Relaxed structures: Pm-3m ScAl3(100) on C2/m As2Te3(100)

5 cells of ScAl3(100) on 2 of As2Te3(100), with [010] along [010]; the film is strained by −1.4% and −1.7% in the plane and +1.2% along its normal. The learned potential PET-MAD placed the film on the substrate, for up to three pairs of terminations. DFT then relaxed up to 6 Å on each side of the interface, with the rest of the substrate held and the rest of the film rigid, and the same atoms of each slab alone.

The interface (45 Al, 32 As, 15 Sc and 48 Te atoms), relaxed in r2SCAN+rVV10:
140
Lattice="4.0217 0 0 0 20.045 0 0 0 53.76" pbc="T T F"
Te 2.009 5.13 6.525
Te 2.009 15.152 6.525
As 4.021 6.503 7.724
As 4.021 16.526 7.724
Te 4.013 1.828 7.938
Te 4.013 11.85 7.938
As 2.002 3.485 9.065
As 2.002 13.507 9.065
Te 2.004 8.779 9.372
Te 2.004 18.802 9.372
Te 4.019 5.363 10.089
Te 4.019 15.385 10.089
As 4.012 0.605 10.4
As 4.012 10.628 10.4
Te 2.004 2.265 11.519
Te 2.004 12.288 11.519
As 2.011 7.554 11.695
As 2.011 17.576 11.695
Te 0 8.959 12.902
Te 0 18.982 12.902
Te 0 4.615 13.894
Te 0 14.637 13.894
As 2.011 6.02 15.101
As 2.011 16.042 15.101
Te 2.011 1.298 15.277
Te 2.011 11.32 15.277
As 0 2.949 16.386
As 0 12.971 16.386
Te 0 8.182 16.655
Te 0 18.204 16.655
Te 2.011 4.8 17.443
Te 2.011 14.823 17.443
As 2.011 0.011 17.713
As 2.011 10.034 17.713
Te 0 1.662 18.822
Te 0 11.685 18.822
As 0 6.962 18.998
As 0 16.985 18.998
Te 2.011 8.367 20.205
Te 2.011 18.39 20.205
Te 2.011 4.023 21.196
Te 2.011 14.046 21.196
As 0 5.428 22.404
As 0 15.45 22.404
Te 0 0.706 22.579
Te 0 10.728 22.579
As 2.011 2.357 23.688
As 2.011 12.379 23.688
Te 2.011 7.59 23.958
Te 2.011 17.612 23.958
Te 0 4.208 24.746
Te 0 14.231 24.746
As 0 9.442 25.016
As 0 19.464 25.016
Te 2.011 1.07 26.125
Te 2.011 11.093 26.125
As 2.011 6.37 26.3
As 2.011 16.393 26.3
Te 0 7.775 27.508
Te 0 17.798 27.508
Te 0 3.431 28.499
Te 0 13.454 28.499
Te 2.028 19.933 29.315
As 2.01 15.018 29.421
As 1.993 5.054 29.581
Te 2.007 10.411 30.304
As 3.927 1.548 30.476
Te 4.007 6.667 31.097
As 4.019 12.299 31.168
Te 4.013 17.194 31.644
Te 2.014 3.262 31.807
As 2.006 18.982 31.794
Te 2.006 14.188 31.96
As 2.01 9.392 32.73
As 3.953 4.873 32.942
Te 4.006 10.924 33.845
Te 1.972 2.074 35.033
Te 1.98 6.343 34.98
Te 1.976 18.052 35.045
As 1.973 13.978 35.248
Al 3.98 10.181 36.834
Al 1.971 8.285 36.947
Al 1.974 12.092 36.935
Al 3.984 14.097 36.866
Al 1.975 16.018 36.942
Al 1.975 0.055 37.033
Al 3.985 2.069 37.005
Al 1.974 4.108 36.984
Al 3.985 6.138 36.972
Al 3.986 18.091 36.994
Al 1.974 2.099 39.05
Sc 3.985 4.122 39.016
Al 1.975 6.156 39.018
Sc 3.982 8.166 39.013
Sc 3.985 12.107 39.049
Al 1.975 14.082 39.042
Sc 3.986 16.095 39.048
Sc 3.986 0.07 39.056
Al 1.972 10.143 39.065
Al 1.976 18.1 39.061
Al 1.975 0.088 41.101
Al 3.986 2.103 41.097
Al 1.974 4.117 41.083
Al 3.984 6.127 41.087
Al 1.973 8.127 41.095
Al 3.984 10.126 41.116
Al 1.974 12.115 41.109
Al 3.986 14.115 41.104
Al 1.974 16.116 41.103
Al 3.986 18.116 41.105
Sc 3.984 0.095 43.168
Al 1.977 2.1 43.158
Sc 3.984 4.104 43.168
Al 1.977 6.109 43.158
Sc 3.984 8.113 43.168
Al 1.977 10.118 43.158
Sc 3.984 12.122 43.168
Al 1.977 14.127 43.158
Sc 3.984 16.131 43.168
Al 1.977 18.136 43.158
Al 1.978 0.102 45.251
Al 3.986 2.102 45.251
Al 1.978 4.111 45.251
Al 3.986 6.111 45.251
Al 1.978 8.12 45.251
Al 3.986 10.12 45.251
Al 1.978 12.129 45.251
Al 3.986 14.129 45.251
Al 1.978 16.138 45.251
Al 3.986 18.138 45.251
Sc 3.987 0.097 47.282
Al 1.976 2.103 47.295
Sc 3.987 4.106 47.282
Al 1.976 6.112 47.295
Sc 3.987 8.115 47.282
Al 1.976 10.121 47.295
Sc 3.987 12.124 47.282
Al 1.976 14.13 47.295
Sc 3.987 16.133 47.282
Al 1.976 18.139 47.295

The strained slab of Pm-3m ScAl3(100) alone (45 Al and 15 Sc atoms), relaxed in r2SCAN+rVV10:
60
Lattice="4.0217 0 0 0 20.045 0 0 0 24" pbc="T T F"
Al 1.981 0.104 6.829
Al 3.991 2.108 6.82
Al 1.981 4.113 6.829
Al 3.992 6.117 6.82
Al 1.981 8.122 6.829
Al 3.992 10.126 6.82
Al 1.981 12.131 6.829
Al 3.992 14.135 6.82
Al 1.981 16.14 6.829
Al 3.992 18.145 6.82
Sc 3.992 0.104 8.931
Al 1.981 2.108 8.876
Sc 3.992 4.113 8.931
Al 1.981 6.117 8.876
Sc 3.992 8.122 8.931
Al 1.981 10.126 8.876
Sc 3.992 12.131 8.931
Al 1.981 14.135 8.876
Sc 3.992 16.14 8.931
Al 1.981 18.144 8.876
Al 1.981 0.104 10.986
Al 3.992 2.108 11.001
Al 1.981 4.114 10.986
Al 3.992 6.117 11.001
Al 1.981 8.122 10.986
Al 3.992 10.126 11.001
Al 1.981 12.131 10.986
Al 3.992 14.135 11.001
Al 1.981 16.14 10.986
Al 3.992 18.144 11.001
Al 1.984 2.108 13.046
Al 1.984 6.117 13.046
Al 1.984 10.126 13.046
Al 1.984 14.135 13.046
Al 1.984 18.144 13.046
Sc 3.992 0.104 13.056
Sc 3.992 4.112 13.056
Sc 3.992 8.121 13.056
Sc 3.992 12.13 13.056
Sc 3.992 16.14 13.056
Al 1.986 0.111 15.139
Al 3.994 2.111 15.14
Al 1.986 4.12 15.139
Al 3.994 6.12 15.14
Al 1.986 8.129 15.139
Al 3.994 10.129 15.14
Al 1.986 12.137 15.139
Al 3.994 14.138 15.14
Al 1.986 16.146 15.139
Al 3.994 18.147 15.14
Sc 3.995 0.106 17.171
Al 1.983 2.112 17.183
Sc 3.995 4.115 17.171
Al 1.983 6.121 17.183
Sc 3.995 8.124 17.171
Al 1.983 10.13 17.183
Sc 3.995 12.133 17.171
Al 1.983 14.139 17.183
Sc 3.995 16.142 17.171
Al 1.983 18.148 17.183

The interface (45 Al, 32 As, 15 Sc and 48 Te atoms), relaxed in r2SCAN+rVV10:
140
Lattice="4.0217 0 0 0 20.045 0 0 0 53.76" pbc="T T F"
Te 2.009 5.13 6.734
Te 2.009 15.152 6.734
As 4.021 6.503 7.933
As 4.021 16.526 7.933
Te 4.013 1.828 8.147
Te 4.013 11.85 8.147
As 2.002 3.485 9.273
As 2.002 13.507 9.273
Te 2.004 8.779 9.581
Te 2.004 18.802 9.581
Te 4.019 5.363 10.298
Te 4.019 15.385 10.298
As 4.012 0.605 10.609
As 4.012 10.628 10.609
Te 2.004 2.265 11.728
Te 2.004 12.288 11.728
As 2.011 7.554 11.904
As 2.011 17.576 11.904
Te 0 8.959 13.111
Te 0 18.982 13.111
Te 0 4.615 14.103
Te 0 14.637 14.103
As 2.011 6.02 15.31
As 2.011 16.042 15.31
Te 2.011 1.298 15.485
Te 2.011 11.32 15.485
As 0 2.949 16.595
As 0 12.971 16.595
Te 0 8.182 16.864
Te 0 18.204 16.864
Te 2.011 4.8 17.652
Te 2.011 14.823 17.652
As 2.011 0.011 17.922
As 2.011 10.034 17.922
Te 0 1.662 19.031
Te 0 11.685 19.031
As 0 6.962 19.207
As 0 16.985 19.207
Te 2.011 8.367 20.414
Te 2.011 18.39 20.414
Te 2.011 4.023 21.405
Te 2.011 14.046 21.405
As 0 5.428 22.612
As 0 15.45 22.612
Te 0 0.706 22.788
Te 0 10.728 22.788
As 2.011 2.357 23.897
As 2.011 12.379 23.897
Te 2.011 7.59 24.167
Te 2.011 17.612 24.167
Te 0 4.208 24.955
Te 0 14.231 24.955
As 0 9.442 25.224
As 0 19.464 25.224
Te 2.011 1.07 26.334
Te 2.011 11.093 26.334
As 2.011 6.37 26.509
As 2.011 16.393 26.509
Te 0 7.775 27.716
Te 0 17.798 27.716
Te 0 3.431 28.708
Te 0 13.454 28.708
Te 1.95 10.142 29.73
Te 1.915 19.892 29.744
As 1.681 15.166 30.028
As 1.712 5.003 30.218
As 3.882 1.557 30.582
As 3.829 11.981 30.889
Te 0.021 6.863 31.465
Te 3.972 16.723 31.518
As 1.833 8.775 31.93
Te 1.97 13.634 32.135
Te 1.87 3.11 32.19
As 1.745 18.7 32.226
Te 3.987 0.258 33.497
As 3.844 4.232 33.643
Te 3.904 9.554 34.706
Te 1.918 6.083 34.775
Te 1.957 17.145 34.819
As 3.948 13.62 35.079
Sc 3.959 19.477 36.349
Sc 3.937 3.639 36.441
Sc 3.955 15.755 36.633
Al 1.946 1.536 36.695
Sc 3.931 7.451 36.722
Sc 3.942 11.568 36.712
Al 1.939 13.63 36.714
Al 1.925 9.522 36.789
Al 1.928 5.503 37.27
Al 1.944 17.669 37.291
Al 3.951 1.542 38.667
Al 1.938 3.4 38.777
Al 1.932 7.616 38.846
Al 3.946 9.562 38.818
Al 1.935 11.61 38.761
Al 3.947 13.601 38.837
Al 1.94 15.518 38.812
Al 1.943 19.743 38.769
Al 3.943 5.513 38.912
Al 3.953 17.657 38.903
Al 1.941 1.558 40.913
Sc 3.95 3.523 40.903
Al 1.938 5.545 40.912
Sc 3.949 7.57 40.911
Al 1.935 9.579 40.89
Sc 3.949 11.581 40.866
Al 1.939 13.58 40.909
Sc 3.95 15.59 40.908
Al 1.94 17.614 40.916
Sc 3.952 19.634 40.915
Al 3.948 1.558 42.964
Al 1.941 3.563 42.964
Al 3.948 5.566 42.964
Al 1.941 7.572 42.964
Al 3.948 9.575 42.964
Al 1.941 11.581 42.964
Al 3.948 13.584 42.964
Al 1.941 15.589 42.964
Al 3.948 17.593 42.964
Al 1.941 19.599 42.964
Sc 3.949 3.562 45.007
Sc 3.949 7.571 45.007
Sc 3.949 11.58 45.007
Sc 3.949 15.589 45.007
Sc 3.949 19.598 45.007
Al 1.939 1.559 45.07
Al 1.939 5.568 45.07
Al 1.939 9.577 45.07
Al 1.939 13.586 45.07
Al 1.939 17.595 45.07
Al 3.95 1.557 47.139
Al 1.938 3.565 47.139
Al 3.95 5.566 47.139
Al 1.938 7.574 47.139
Al 3.95 9.575 47.139
Al 1.938 11.583 47.139
Al 3.95 13.584 47.139
Al 1.938 15.592 47.139
Al 3.95 17.593 47.139
Al 1.938 19.601 47.139

The strained slab of Pm-3m ScAl3(100) alone (45 Al and 15 Sc atoms), relaxed in r2SCAN+rVV10:
60
Lattice="4.0217 0 0 0 20.045 0 0 0 24" pbc="T T F"
Sc 3.939 3.555 6.761
Sc 3.939 7.564 6.761
Sc 3.939 11.573 6.761
Sc 3.939 15.582 6.761
Sc 3.939 19.591 6.761
Al 1.928 1.551 6.914
Al 1.928 5.56 6.914
Al 1.929 9.569 6.914
Al 1.928 13.578 6.914
Al 1.928 17.587 6.914
Al 3.939 1.551 8.861
Al 1.929 3.555 8.854
Al 3.939 5.56 8.861
Al 1.929 7.564 8.854
Al 3.939 9.569 8.861
Al 1.929 11.573 8.854
Al 3.939 13.578 8.861
Al 1.929 15.582 8.854
Al 3.939 17.587 8.861
Al 1.929 19.591 8.854
Al 1.928 1.55 10.946
Sc 3.939 3.555 10.944
Al 1.928 5.559 10.946
Sc 3.939 7.564 10.944
Al 1.928 9.569 10.946
Sc 3.939 11.573 10.944
Al 1.928 13.577 10.946
Sc 3.939 15.582 10.944
Al 1.928 17.587 10.946
Sc 3.939 19.591 10.944
Al 3.937 1.55 13.008
Al 1.93 3.555 13.008
Al 3.937 5.559 13.008
Al 1.93 7.564 13.008
Al 3.937 9.568 13.008
Al 1.93 11.573 13.008
Al 3.937 13.577 13.008
Al 1.93 15.582 13.008
Al 3.937 17.586 13.008
Al 1.93 19.591 13.008
Al 1.928 1.552 15.113
Sc 3.938 3.555 15.051
Al 1.928 5.56 15.113
Sc 3.938 7.564 15.051
Al 1.928 9.569 15.113
Sc 3.938 11.573 15.051
Al 1.928 13.579 15.113
Sc 3.938 15.582 15.051
Al 1.928 17.587 15.113
Sc 3.938 19.591 15.051
Al 3.939 1.55 17.183
Al 1.927 3.557 17.182
Al 3.939 5.559 17.183
Al 1.927 7.566 17.182
Al 3.939 9.568 17.183
Al 1.927 11.575 17.182
Al 3.939 13.577 17.183
Al 1.927 15.584 17.182
Al 3.939 17.586 17.183
Al 1.927 19.593 17.182
